Relaxed structures from a DFT study of interstitial Cu at the I1 stacking fault on (0001) in ZnO (P63mc)

They can include metastable forms and reference structures, such as a clean host or a free molecule. Learned potentials proposed many of the starting structures, and made any amorphous part.

A guest at one site (CuO108Zn108, charge +1), relaxed in r2SCAN:
217
Lattice="9.7068 -5.6042 0 0 11.2085 0 -1.6178 0.934 23.4646" pbc="T T T"
Zn 8.091 -2.809 0.016
Zn 3.241 -0.002 0.015
Zn 6.467 -0.003 0.023
Zn 1.621 2.796 0.015
Zn 4.854 2.797 0.009
Zn 8.092 2.79 0.019
Zn 0.011 5.599 0.022
Zn 3.236 5.596 0.011
Zn 6.468 5.592 0.029
Zn 1.621 8.395 0.016
Zn 4.847 8.403 0.022
Zn 0.001 11.201 0.015
O 8.092 -2.806 1.987
O 3.241 -0.002 1.984
O 6.473 -0.003 1.989
O 1.622 2.799 1.984
O 4.856 2.8 1.978
O 8.093 2.798 1.987
O 0.006 5.601 1.989
O 3.239 5.6 1.98
O 6.473 5.6 1.994
O 1.622 8.401 1.985
O 4.855 8.403 1.989
O 0.003 11.205 1.985
Zn 6.474 -3.739 2.615
Zn 1.622 -0.937 2.608
Zn 4.856 -0.938 2.616
Zn 8.093 -0.938 2.612
Zn 0.004 1.864 2.612
Zn 3.24 1.865 2.612
Zn 6.473 1.867 2.612
Zn 1.623 4.666 2.615
Zn 4.854 4.665 2.614
Zn 8.094 4.667 2.614
Zn 0.004 7.47 2.616
Zn 3.239 7.466 2.614
O 6.476 -3.737 4.589
O 1.623 -0.933 4.581
O 4.86 -0.936 4.587
O 8.094 -0.935 4.587
O 0.005 1.867 4.587
O 3.243 1.867 4.585
O 6.477 1.867 4.584
O 1.625 4.67 4.587
O 4.859 4.67 4.587
O 8.094 4.672 4.587
O 0.006 7.474 4.589
O 3.243 7.472 4.585
Zn 4.859 -2.803 5.212
Zn 8.094 -2.803 5.207
Zn 0.006 -0.002 5.206
Zn 3.242 -0.002 5.204
Zn 6.476 0 5.206
Zn 1.624 2.801 5.204
Zn 4.861 2.802 5.205
Zn 8.092 2.804 5.205
Zn 0.005 5.604 5.204
Zn 3.243 5.605 5.207
Zn 6.477 5.604 5.211
Zn 1.627 8.409 5.204
O 4.861 -2.8 7.189
O 8.095 -2.8 7.187
O 0.008 -0.001 7.185
O 3.246 -0.003 7.18
O 6.475 0.004 7.184
O 1.627 2.803 7.183
O 4.867 2.806 7.181
O 8.092 2.81 7.182
O 0.007 5.61 7.183
O 3.245 5.609 7.184
O 6.477 5.607 7.191
O 1.632 8.413 7.18
Zn 6.476 -3.734 7.802
Zn 1.628 -0.93 7.801
Zn 4.862 -0.932 7.806
Zn 8.093 -0.928 7.791
Zn 0.007 1.868 7.791
Zn 3.251 1.866 7.782
Zn 6.481 1.87 7.804
Zn 1.627 4.675 7.788
Zn 4.858 4.671 7.801
Zn 8.096 4.674 7.806
Zn 0.008 7.486 7.78
Zn 3.244 7.475 7.806
O 6.477 -3.734 9.789
O 1.632 -0.922 9.783
O 4.868 -0.934 9.79
O 8.098 -0.923 9.774
O 0.009 1.871 9.775
O 3.264 1.862 9.76
O 6.488 1.869 9.786
O 1.625 4.677 9.771
O 4.851 4.669 9.784
O 8.095 4.683 9.791
O 0.01 7.505 9.758
O 3.244 7.475 9.788
Zn 1.648 2.797 10.344
Zn 0.01 5.64 10.341
Zn 4.859 -2.8 10.405
Zn 8.098 -2.791 10.366
Zn 0.015 0.005 10.391
Zn 3.252 0.006 10.397
Zn 6.482 0.005 10.406
Zn 4.867 2.8 10.395
Zn 8.1 2.811 10.398
Zn 3.237 5.607 10.403
Zn 6.464 5.603 10.385
Zn 1.628 8.417 10.394
O 1.675 2.792 12.33
O 0.011 5.679 12.331
O 4.858 -2.798 12.4
O 8.116 -2.779 12.375
O 0.007 0.011 12.395
O 3.247 0.012 12.388
O 6.484 -0.005 12.401
O 4.875 2.796 12.383
O 8.101 2.81 12.389
O 3.236 5.608 12.396
O 6.454 5.602 12.389
O 1.622 8.424 12.381
Zn 0.087 3.819 12.822
Zn 8.067 6.525 12.91
Zn 3.235 -1.853 12.99
Zn 6.485 -1.872 13
Zn 1.636 0.946 12.999
Zn 4.866 0.935 13.01
Zn 8.093 0.944 13.006
Zn 3.263 3.737 13.001
Zn 6.481 3.727 12.998
Zn 4.843 6.546 13.012
Zn 1.632 6.564 13.013
Zn 0.008 9.346 13.004
Cu -0.475 2.313 14.819
O 0.392 3.892 14.825
O 6.301 -1.842 14.989
O 4.856 0.936 14.997
O 8.095 0.902 14.996
O 1.622 0.95 15.004
O 6.519 3.716 14.984
O 3.376 3.763 14.982
O 8.062 6.496 15.011
O 1.645 6.566 14.995
O 4.868 6.555 15.006
O -0.014 9.33 14.992
O 3.152 9.379 14.976
Zn 3.249 0.012 15.636
Zn 6.464 0.022 15.643
Zn 4.927 2.781 15.646
Zn 8.107 2.766 15.639
Zn 6.403 5.523 15.646
Zn 0.024 5.626 15.626
Zn 3.235 5.61 15.625
Zn 1.587 8.403 15.645
Zn 4.667 8.404 15.63
Zn 1.85 2.823 15.699
Zn 0.056 11.127 15.699
Zn 7.372 -2.935 16.053
O 4.861 -2.805 17.605
O 3.24 -0.009 17.612
O 6.468 -0.011 17.62
O 1.637 2.796 17.636
O 4.865 2.8 17.618
O 8.095 2.786 17.614
O -0.006 5.576 17.596
O 3.242 5.599 17.604
O 6.477 5.602 17.609
O 1.618 8.391 17.617
O 0.008 11.188 17.646
O 8.008 -2.833 17.803
Zn 0.002 3.719 18.245
Zn 1.615 6.516 18.248
Zn 1.632 0.924 18.276
Zn 4.849 0.938 18.263
Zn 8.095 0.918 18.259
Zn 3.261 3.745 18.278
Zn 6.484 3.721 18.267
Zn 4.849 6.532 18.265
Zn 8.1 6.457 18.343
Zn 0.004 9.306 18.28
Zn 3.222 9.335 18.264
Zn 6.376 -1.804 18.403
O 1.621 0.923 20.237
O 4.854 0.927 20.229
O 8.089 0.923 20.226
O -0.003 3.721 20.216
O 3.239 3.73 20.236
O 6.474 3.729 20.23
O 1.615 6.524 20.216
O 4.854 6.531 20.228
O 0.002 9.327 20.239
O 3.235 9.329 20.227
O 6.45 -1.864 20.324
O 8.091 6.512 20.286
Zn 8.095 -2.812 20.883
Zn 3.241 -0.011 20.876
Zn 6.472 0.024 20.91
Zn 1.616 2.796 20.869
Zn 4.855 2.795 20.876
Zn 8.089 2.79 20.876
Zn 0 5.588 20.866
Zn 3.231 5.598 20.872
Zn 6.457 5.587 20.896
Zn 1.619 8.387 20.871
Zn 4.828 8.384 20.911
Zn 0.017 11.189 20.897
O 8.092 -2.808 22.85
O 3.239 -0.007 22.841
O 1.619 2.797 22.836
O 4.855 2.796 22.841
O 8.091 2.794 22.841
O 0.002 5.596 22.833
O 3.237 5.599 22.837
O 1.62 8.397 22.837
O 6.474 0.002 22.867
O 6.468 5.595 22.857
O 4.848 8.396 22.867
O 0.006 11.199 22.858

A guest at one site (CuO108Zn108, charge +1), relaxed in r2SCAN:
217
Lattice="9.7068 -5.6042 0 0 11.2085 0 -1.6178 0.934 23.4646" pbc="T T T"
O 3.245 -0.009 1.948
O 4.88 2.816 1.948
O -0.009 5.616 1.949
O 3.258 5.619 1.945
O 4.864 -2.795 1.966
O 8.092 -2.794 1.966
O 0.007 0.001 1.98
O 6.48 0.003 1.964
O 1.635 2.815 1.969
O 8.1 2.806 1.962
O 6.475 5.614 1.966
O 1.624 8.409 1.963
Zn 0.007 1.881 2.548
Zn 3.27 1.863 2.524
Zn 1.627 4.709 2.522
Zn 6.476 -3.73 2.583
Zn 1.634 -0.935 2.57
Zn 4.864 -0.928 2.577
Zn 8.095 -0.928 2.585
Zn 6.483 1.87 2.574
Zn 4.859 4.676 2.58
Zn 8.083 4.669 2.563
Zn 0.008 7.477 2.578
Zn 3.245 7.48 2.573
O 3.294 1.856 4.504
O 1.628 4.747 4.506
O 6.475 -3.731 4.572
O 1.626 -0.925 4.568
O 4.863 -0.922 4.563
O 8.099 -0.937 4.574
O 0.025 1.892 4.551
O 6.492 1.863 4.557
O 4.854 4.675 4.567
O 8.071 4.667 4.562
O 0.01 7.48 4.563
O 3.241 7.488 4.556
Zn 1.704 2.884 4.988
Zn -0.021 11.195 5.077
Zn 4.853 -2.788 5.163
Zn 8.101 -2.804 5.173
Zn 3.252 0.011 5.174
Zn 6.481 0.003 5.182
Zn 4.88 2.804 5.175
Zn 8.098 2.794 5.172
Zn 0.002 5.614 5.18
Zn 3.249 5.628 5.186
Zn 6.461 5.613 5.183
Zn 1.626 8.409 5.177
Cu 1.143 1.378 6.986
O 2.01 2.958 6.994
O 4.77 8.445 7.149
O 7.918 -2.775 7.162
O 3.238 0.017 7.179
O 6.473 0.002 7.17
O 4.993 2.829 7.155
O 8.136 2.782 7.158
O 0.004 5.572 7.17
O 3.262 5.632 7.168
O 6.486 5.621 7.178
O 1.604 8.396 7.165
O -0.026 11.166 7.181
Zn 4.866 -0.921 7.808
Zn 8.08 -0.911 7.818
Zn 6.544 1.848 7.82
Zn 8.022 4.591 7.818
Zn 1.641 4.69 7.797
Zn 4.852 4.676 7.797
Zn 0.018 7.437 7.812
Zn 3.204 7.469 7.818
Zn 6.285 7.47 7.804
Zn 3.465 1.89 7.872
Zn 1.672 10.192 7.874
Zn 8.994 -3.865 8.223
O 6.475 -3.737 9.78
O 4.854 -0.94 9.784
O 8.084 -0.945 9.795
O 3.254 1.864 9.81
O 6.483 1.865 9.792
O 1.613 4.64 9.767
O 4.859 4.665 9.775
O 8.095 4.666 9.782
O 0.006 7.454 9.786
O 3.234 7.458 9.791
O 1.624 10.255 9.822
O -0.084 1.837 9.975
Zn 6.463 0.003 10.438
Zn 1.617 2.785 10.422
Zn 8.102 2.786 10.441
Zn 0.008 5.586 10.431
Zn 3.232 5.582 10.421
Zn 6.467 5.597 10.435
Zn 4.836 8.405 10.439
Zn 3.248 -0.007 10.45
Zn 4.879 2.812 10.452
Zn 1.619 8.371 10.456
Zn 0.008 11.128 10.52
Zn 7.992 -2.74 10.578
O 3.235 -0.007 12.417
O 6.467 -0.006 12.408
O 1.615 2.79 12.398
O 4.859 2.8 12.415
O 8.092 2.792 12.409
O 0 5.589 12.402
O 3.235 5.591 12.394
O 6.475 5.599 12.402
O 1.617 8.39 12.42
O 4.849 8.399 12.407
O 8.065 -2.799 12.503
O -0.001 11.182 12.467
Zn 8.09 0.92 13.049
Zn 3.232 3.726 13.046
Zn 4.849 6.527 13.045
Zn 6.433 -1.855 13.096
Zn 1.622 0.931 13.066
Zn 4.852 0.932 13.056
Zn 0.014 3.73 13.07
Zn 6.478 3.732 13.055
Zn 1.62 6.517 13.052
Zn 8.084 6.521 13.082
Zn 0.001 9.307 13.084
Zn 3.23 9.332 13.057
O 1.62 0.93 15.03
O 4.854 0.93 15.021
O 8.09 0.927 15.017
O 0.005 3.731 15.033
O 3.235 3.729 15.013
O 6.473 3.732 15.019
O 1.619 6.528 15.018
O 4.853 6.531 15.013
O 8.088 6.53 15.043
O 0.001 9.328 15.043
O 3.235 9.333 15.022
O 6.462 -1.869 15.051
Zn 8.09 -2.805 15.661
Zn 3.238 -0.007 15.659
Zn 6.472 0.004 15.668
Zn 1.622 2.797 15.666
Zn 4.853 2.799 15.653
Zn 8.084 2.792 15.664
Zn 0 5.601 15.661
Zn 3.237 5.595 15.655
Zn 6.466 5.597 15.664
Zn 1.623 8.393 15.663
Zn 4.846 8.393 15.667
Zn 0.004 11.201 15.665
O 8.092 -2.804 17.632
O 0.003 -0.003 17.634
O 3.238 -0.003 17.628
O 6.475 -0.001 17.635
O 1.621 2.8 17.634
O 4.856 2.801 17.623
O 8.09 2.797 17.631
O 0.003 5.601 17.63
O 3.239 5.601 17.624
O 6.472 5.601 17.631
O 1.622 8.401 17.631
O 4.854 8.401 17.633
Zn 3.238 -1.87 18.258
Zn 6.474 -1.872 18.257
Zn 1.621 0.931 18.26
Zn 4.855 0.934 18.255
Zn 8.093 0.931 18.262
Zn 0.002 3.733 18.261
Zn 3.24 3.733 18.256
Zn 6.473 3.733 18.258
Zn 1.622 6.533 18.257
Zn 4.855 6.534 18.26
Zn 8.091 6.536 18.259
Zn 0.003 9.336 18.254
O 8.092 -4.669 20.233
O 3.242 -1.868 20.23
O 6.477 -1.87 20.232
O 1.622 0.934 20.234
O 4.858 0.935 20.227
O 8.094 0.934 20.234
O 0.004 3.736 20.236
O 3.241 3.735 20.23
O 6.476 3.738 20.23
O 1.622 6.538 20.231
O 4.86 6.538 20.232
O 0.005 9.341 20.228
Zn 3.243 -0.001 20.85
Zn 6.474 -0.001 20.848
Zn 4.86 2.801 20.85
Zn 8.094 2.805 20.848
Zn 3.242 5.604 20.846
Zn 1.623 8.409 20.849
Zn 4.858 -2.802 20.853
Zn 8.093 -2.803 20.859
Zn 0.002 -0.001 20.851
Zn 1.623 2.802 20.852
Zn 0.005 5.605 20.854
Zn 6.476 5.605 20.857
O 4.859 -2.799 22.831
O 8.096 -2.8 22.841
O 0.002 0.002 22.83
O 3.246 0.001 22.827
O 6.475 0 22.825
O 1.627 2.806 22.833
O 4.865 2.802 22.826
O 8.096 2.808 22.825
O 0.007 5.61 22.833
O 3.247 5.609 22.821
O 6.477 5.608 22.837
O 1.626 8.416 22.826
Zn 3.243 -1.864 23.449
Zn 6.474 -1.863 23.446
Zn 1.626 0.931 23.431
Zn 4.861 0.936 23.447
Zn 8.088 0.94 23.433
Zn 0.01 3.741 23.442
Zn 3.251 3.743 23.432
Zn 6.479 3.738 23.445
Zn 1.632 6.547 23.43
Zn 4.858 6.543 23.448
Zn 0.006 9.342 23.445
Zn -1.612 0.934 23.453

A guest at one site (CuO108Zn108, charge +1), relaxed in r2SCAN:
217
Lattice="9.7068 -5.6042 0 0 11.2085 0 -1.6178 0.934 23.4646" pbc="T T T"
Zn 8.089 -2.807 0.012
Zn 3.235 -0.003 0.006
Zn 6.468 -0.002 0.006
Zn 1.617 2.799 0.009
Zn 4.852 2.797 0.007
Zn 8.086 2.8 0.005
Zn 0 5.601 0.009
Zn 3.234 5.601 0.003
Zn 6.472 5.602 0.009
Zn 9.705 5.602 0.005
Zn 1.617 8.404 0.007
Zn 4.854 8.405 0.007
O 8.094 -2.808 1.987
O 0.003 -0.002 1.98
O 3.24 -0.004 1.98
O 6.477 -0.005 1.978
O 1.622 2.796 1.984
O 4.857 2.795 1.981
O 8.094 2.799 1.978
O 0.005 5.599 1.984
O 3.237 5.6 1.977
O 6.478 5.601 1.982
O 1.622 8.401 1.979
O 4.859 8.399 1.98
Zn 4.86 -0.94 2.594
Zn 8.093 -0.939 2.603
Zn 0.005 1.863 2.608
Zn 3.239 1.863 2.603
Zn 6.479 1.863 2.596
Zn 1.623 4.665 2.603
Zn 4.857 4.667 2.591
Zn 8.094 4.665 2.601
Zn 0.004 7.469 2.6
Zn 3.239 7.467 2.598
Zn 6.476 7.467 2.606
Zn 1.62 10.269 2.595
O 6.482 -3.743 4.586
O 4.868 -0.943 4.57
O 8.098 -0.941 4.583
O 0.01 1.863 4.591
O 3.247 1.86 4.585
O 6.488 1.861 4.572
O 1.629 4.663 4.584
O 4.862 4.669 4.568
O 8.099 4.663 4.58
O 0.01 7.468 4.577
O 3.242 7.467 4.576
O 1.623 10.264 4.573
Zn 8.097 -2.807 5.199
Zn 3.246 -0.018 5.174
Zn 6.478 -0.004 5.19
Zn 1.63 2.797 5.198
Zn 4.874 2.801 5.173
Zn 8.101 2.795 5.198
Zn 0.009 5.602 5.187
Zn 3.249 5.601 5.191
Zn 6.479 5.593 5.189
Zn 1.626 8.399 5.197
Zn 4.859 8.4 5.189
Zn 0.01 11.198 5.193
O 8.098 -2.806 7.192
O 3.252 -0.035 7.153
O 6.478 -0.001 7.173
O 1.642 2.794 7.192
O 4.891 2.805 7.152
O 8.108 2.796 7.18
O 0.012 5.604 7.171
O 3.256 5.601 7.174
O 6.482 5.587 7.172
O 1.63 8.398 7.179
O 4.858 8.396 7.171
O 0.017 11.197 7.178
Zn 3.289 1.837 7.712
Zn 1.635 -0.945 7.793
Zn 4.871 -0.948 7.79
Zn 8.099 -0.924 7.771
Zn 0.014 1.854 7.767
Zn 6.491 1.864 7.793
Zn 1.632 4.681 7.765
Zn 4.864 4.659 7.796
Zn 8.101 4.664 7.786
Zn 0.015 7.469 7.798
Zn 3.244 7.466 7.795
Zn 6.467 7.453 7.761
O 3.344 1.806 9.687
O 4.891 -0.961 9.773
O 1.639 -0.937 9.781
O 8.101 -0.923 9.765
O 0.019 1.864 9.777
O 6.508 1.862 9.779
O 1.631 4.676 9.761
O 4.854 4.654 9.784
O 8.1 4.677 9.772
O 6.456 7.443 9.752
O 0.017 7.464 9.782
O 3.236 7.462 9.781
Zn 1.762 2.786 10.189
Zn 8.038 -2.791 10.265
Zn 3.273 -0.024 10.39
Zn 6.482 0.003 10.397
Zn 4.891 2.786 10.401
Zn 8.115 2.81 10.384
Zn 0.014 5.592 10.394
Zn 3.247 5.602 10.405
Zn 6.474 5.585 10.394
Zn 1.627 8.403 10.403
Zn 4.852 8.388 10.391
Zn 0.017 11.183 10.387
Cu 0.12 2.529 12.145
O 1.925 2.555 12.203
O 8.011 -2.82 12.374
O 3.322 -0.093 12.374
O 0.006 0.014 12.398
O 6.491 -0.001 12.396
O 4.88 2.789 12.387
O 8.077 2.895 12.373
O 3.203 5.59 12.397
O 6.443 5.606 12.384
O -0.061 5.778 12.385
O 1.617 8.419 12.394
O 4.856 8.36 12.38
Zn 6.377 -1.847 13.038
Zn 4.859 0.936 13.026
Zn 7.991 1.092 13.031
Zn 3.254 3.726 13.015
Zn 6.444 3.759 13.038
Zn 4.826 6.51 13.037
Zn 1.632 6.573 13.045
Zn 0.01 9.346 13.036
Zn 3.254 9.28 13.041
Zn 1.738 0.764 13.081
Zn 8.033 6.457 13.089
Zn -0.413 4.279 13.436
O 6.466 -1.869 15.002
O 1.617 0.923 15.023
O 4.848 0.931 15.002
O 8.083 0.936 15.005
O 3.203 3.731 14.987
O 6.451 3.734 15.011
O 1.601 6.543 15.019
O 4.837 6.53 15.011
O 8.07 6.528 15.037
O -0.01 9.34 15.01
O 3.234 9.336 15.013
O -0.069 3.799 15.203
Zn 1.601 2.796 15.643
Zn 4.827 2.799 15.643
Zn 8.02 -2.844 15.732
Zn 3.248 -0.01 15.67
Zn 6.46 0.003 15.661
Zn 8.071 2.82 15.661
Zn 3.219 5.594 15.652
Zn 6.439 5.59 15.674
Zn 1.614 8.42 15.66
Zn 4.842 8.395 15.66
Zn -0.007 11.201 15.667
Zn -0.002 5.726 15.798
O 3.228 -0.001 17.63
O 6.463 0 17.625
O 1.601 2.801 17.613
O 4.836 2.802 17.612
O 8.076 2.803 17.624
O 3.223 5.603 17.62
O 6.458 5.601 17.634
O 1.61 8.408 17.626
O 4.845 8.405 17.624
O -0.011 11.206 17.63
O 8.065 -2.812 17.676
O -0.011 5.63 17.72
Zn 6.448 -1.861 18.29
Zn 1.608 0.936 18.265
Zn 4.843 0.939 18.266
Zn 8.053 0.95 18.306
Zn -0.01 3.731 18.276
Zn 3.219 3.733 18.262
Zn 6.451 3.731 18.266
Zn 4.84 6.537 18.269
Zn 8.078 6.52 18.289
Zn 1.636 6.554 18.304
Zn -0.01 9.337 18.27
Zn 3.228 9.341 18.269
O 1.612 0.933 20.232
O 4.848 0.933 20.232
O -0.006 3.733 20.244
O 3.228 3.734 20.229
O 6.463 3.734 20.232
O 4.846 6.536 20.235
O -0.006 9.338 20.236
O 3.23 9.339 20.235
O 6.46 -1.867 20.251
O 8.075 0.937 20.263
O 1.619 6.54 20.262
O 8.083 6.532 20.251
Zn 8.082 -2.804 20.875
Zn 3.23 0 20.868
Zn 6.457 -0.001 20.888
Zn 1.612 2.8 20.873
Zn 4.845 2.8 20.869
Zn 8.081 2.809 20.88
Zn -0.007 5.602 20.873
Zn 3.235 5.596 20.88
Zn 6.461 5.6 20.874
Zn 1.612 8.412 20.88
Zn 4.843 8.402 20.877
Zn -0.001 11.207 20.875
O 8.088 -2.805 22.846
O 3.234 -0.003 22.839
O 1.617 2.799 22.843
O 4.852 2.799 22.839
O 8.088 2.801 22.848
O -0.002 5.6 22.845
O 3.237 5.599 22.848
O 6.47 5.601 22.843
O 1.618 8.406 22.847
O 4.853 8.403 22.846
O 0 11.206 22.844
O 6.469 -0.004 22.854

A guest at one site (CuO108Zn108, charge +1), relaxed in r2SCAN:
217
Lattice="9.7068 -5.6042 0 0 11.2085 0 -1.6178 0.934 23.4646" pbc="T T T"
Zn 8.1 -2.803 0.006
Zn 0.005 0.001 0.017
Zn 3.236 0 0
Zn 1.617 2.8 0.001
Zn 8.094 2.808 0
Zn 6.48 5.603 0.005
Zn 1.623 8.413 -0.001
O 8.105 -2.811 1.989
O 3.234 -0.007 1.986
O 6.479 -0.008 1.963
O 1.61 2.793 1.986
O 4.855 2.796 1.959
O 8.09 2.807 1.985
O 0.004 5.595 1.964
O 3.235 5.597 1.964
O 6.481 5.597 1.989
O 1.626 8.411 1.984
O 4.859 8.401 1.957
O 0.004 11.204 2.005
Zn 6.473 -3.734 2.573
Zn 1.622 -0.937 2.615
Zn 4.864 -0.943 2.568
Zn 8.095 -0.936 2.584
Zn 0.005 1.86 2.626
Zn 3.241 1.87 2.573
Zn 6.467 1.859 2.569
Zn 1.62 4.667 2.583
Zn 4.851 4.661 2.569
Zn 8.094 4.667 2.615
Zn 0.005 7.461 2.561
Zn 3.248 7.464 2.571
O 4.869 -0.95 4.548
O 4.846 4.654 4.549
O 0.004 7.446 4.542
O 6.47 -3.729 4.556
O 8.095 -0.94 4.567
O 0.005 1.842 4.631
O 6.459 1.849 4.551
O 3.245 1.875 4.556
O 1.62 4.664 4.566
O 8.095 4.662 4.621
O 3.256 7.453 4.552
O 1.62 10.266 4.621
Zn 3.275 0.011 5.135
Zn 8.089 2.753 5.134
Zn 6.44 5.615 5.134
Zn 1.626 8.358 5.135
Zn 8.076 -2.799 5.175
Zn 6.475 -0.012 5.18
Zn 1.64 2.806 5.175
Zn 4.863 2.799 5.186
Zn 0.004 5.59 5.187
Zn 3.24 5.592 5.18
Zn 4.852 8.404 5.187
Zn 0.005 11.187 5.228
O 3.306 0.029 7.12
O 8.088 2.723 7.118
O 6.409 5.633 7.12
O 1.628 8.328 7.118
O 8.071 -2.802 7.168
O 6.479 -0.018 7.16
O 1.644 2.802 7.169
O 4.873 2.806 7.169
O 0.004 5.582 7.169
O 3.236 5.586 7.161
O 4.842 8.41 7.169
O 0.004 11.158 7.324
Zn 1.792 -1.033 7.611
Zn 7.924 4.572 7.61
Zn 0.004 1.927 7.685
Zn 4.881 -0.942 7.813
Zn 8.091 -0.928 7.796
Zn 6.462 1.834 7.799
Zn 3.263 1.872 7.795
Zn 1.624 4.676 7.797
Zn 4.834 4.662 7.813
Zn 0.004 7.448 7.791
Zn 3.253 7.438 7.799
Zn 6.452 7.476 7.795
Zn 0.004 10.913 9.473
O 7.969 4.581 9.629
O 1.746 10.185 9.63
O 0.004 1.954 9.722
O 4.854 -0.932 9.787
O 8.089 -0.901 9.777
O 3.252 1.869 9.774
O 6.461 1.855 9.773
O 1.627 4.703 9.777
O 4.861 4.672 9.787
O 0.004 7.49 9.769
O 3.255 7.459 9.773
O 6.463 7.473 9.774
Zn 4.844 -2.795 10.425
Zn 8.003 -2.731 10.417
Zn 3.232 0.008 10.424
Zn 6.458 0.007 10.429
Zn 4.872 2.809 10.425
Zn 8.074 2.768 10.419
Zn 1.713 2.873 10.417
Zn 0.004 5.622 10.422
Zn 3.258 5.611 10.429
Zn 6.483 5.612 10.423
Zn 1.642 8.372 10.419
Cu 0.005 1.047 11.317
O 4.858 -2.787 12.403
O 8.084 -2.78 12.415
O 3.258 0.011 12.4
O 6.484 0.02 12.403
O 1.631 2.824 12.415
O 4.857 2.817 12.403
O 8.094 2.827 12.389
O 0.004 5.624 12.398
O 3.231 5.624 12.403
O 6.458 5.615 12.399
O 1.621 8.431 12.389
O 0.005 0.063 12.823
Zn 8.098 0.956 13.046
Zn 1.618 6.56 13.047
Zn 4.838 6.557 13.049
Zn 3.241 -1.857 13.053
Zn 6.458 -1.835 13.061
Zn 4.878 0.953 13.05
Zn 6.474 3.747 13.053
Zn 0.004 3.768 13.066
Zn 3.257 3.769 13.062
Zn 0.004 9.327 13.067
Zn 1.764 0.983 13.198
Zn 7.951 6.587 13.197
O 3.242 -1.852 15.021
O 6.472 -1.845 15.026
O 4.862 0.95 15.019
O 8.093 0.954 15.014
O 0.004 3.757 15.03
O 3.243 3.759 15.027
O 6.473 3.752 15.021
O 1.622 6.559 15.015
O 4.853 6.554 15.018
O 0.004 9.341 15.044
O 8.05 -4.634 15.129
O 1.665 0.97 15.131
Zn 0.004 0.017 15.641
Zn 4.859 -2.79 15.665
Zn 8.09 -2.752 15.702
Zn 3.277 -0.003 15.709
Zn 6.481 0.023 15.665
Zn 4.856 2.815 15.666
Zn 8.089 2.818 15.672
Zn 1.625 2.852 15.703
Zn 0.004 5.632 15.662
Zn 3.235 5.628 15.665
Zn 6.438 5.602 15.708
Zn 1.626 8.423 15.672
O 4.858 -2.791 17.634
O 0.004 0.013 17.627
O 6.477 0.015 17.634
O 4.858 2.814 17.635
O 8.09 2.813 17.64
O 0.004 5.62 17.631
O 3.239 5.619 17.634
O 1.625 8.418 17.641
O 8.093 -2.778 17.663
O 3.251 0.006 17.669
O 1.623 2.827 17.665
O 6.464 5.611 17.667
Zn 8.096 -4.659 18.262
Zn 3.242 -1.865 18.282
Zn 6.468 -1.851 18.277
Zn 1.618 0.945 18.26
Zn 8.095 0.947 18.271
Zn 4.866 0.951 18.28
Zn 6.475 3.741 18.282
Zn 0.003 3.759 18.286
Zn 3.248 3.754 18.279
Zn 1.621 6.55 18.269
Zn 4.851 6.555 18.282
Zn 0.003 9.359 18.261
O 8.093 -4.663 20.239
O 6.474 -1.861 20.248
O 1.619 0.941 20.238
O 8.094 0.943 20.244
O 1.621 6.544 20.241
O 0.003 9.35 20.237
O 3.242 -1.865 20.253
O 4.861 0.943 20.25
O 0.002 3.744 20.255
O 3.241 3.745 20.251
O 6.477 3.743 20.252
O 4.857 6.547 20.251
Zn 4.861 -2.796 20.878
Zn 8.091 -2.8 20.87
Zn 0.002 0.009 20.867
Zn 3.236 0.01 20.86
Zn 6.478 0.005 20.868
Zn 1.621 2.806 20.866
Zn 4.859 2.81 20.872
Zn 8.097 2.811 20.87
Zn 0.004 5.612 20.869
Zn 3.239 5.614 20.87
Zn 6.479 5.614 20.87
Zn 1.617 8.414 20.862
O 8.093 -2.807 22.849
O 0 0.004 22.847
O 3.235 0.005 22.839
O 6.477 -0.005 22.843
O 1.618 2.801 22.845
O 4.862 2.805 22.847
O 8.094 2.806 22.849
O 0.004 5.601 22.844
O 3.244 5.61 22.845
O 6.48 5.609 22.849
O 1.617 8.409 22.839
O 4.863 -2.802 22.854
Zn 3.238 -1.866 23.443
Zn 4.858 0.933 23.448
Zn 3.238 3.737 23.446
Zn -1.613 6.537 23.451
Zn 1.62 6.54 23.451
